Relaxed crystal structures

TiCo3B2 (P6/mmm), no spin, relaxed in r2SCAN:
{"group": "P6/mmm", "cell": {"a": 4.773, "c": 2.912}, "sites": [["Ti", "1a", 0, 0, 0], ["B", "2c", "1/3", "2/3", 0], ["Co", "3g", 0.5, 0, 0.5]]}

TiCo2Si3 (P6/mmm), relaxed in r2SCAN:
{"group": "P6/mmm", "cell": {"a": 4.83, "c": 3.648}, "sites": [["Ti", "1a", 0, 0, 0], ["Co", "2c", "1/3", "2/3", 0], ["Si", "3g", 0.5, 0, 0.5]]}

TiNi3Si2 (P6/mmm), relaxed in r2SCAN:
{"group": "P6/mmm", "cell": {"a": 4.843, "c": 3.627}, "sites": [["Ti", "1a", 0, 0, 0], ["Si", "2c", "1/3", "2/3", 0], ["Ni", "3g", 0.5, 0, 0.5]]}

TiCo3Si2 (P6/mmm), relaxed in r2SCAN:
{"group": "P6/mmm", "cell": {"a": 4.816, "c": 3.591}, "sites": [["Ti", "1a", 0, 0, 0], ["Si", "2c", "1/3", "2/3", 0], ["Co", "3g", 0.5, 0, 0.5]]}

HfNi5 (P6/mmm), relaxed in r2SCAN:
{"group": "P6/mmm", "cell": {"a": 4.68, "c": 3.907}, "sites": [["Hf", "1a", 0, 0, 0], ["Ni", "2c", "1/3", "2/3", 0], ["Ni", "3g", 0.5, 0, 0.5]]}
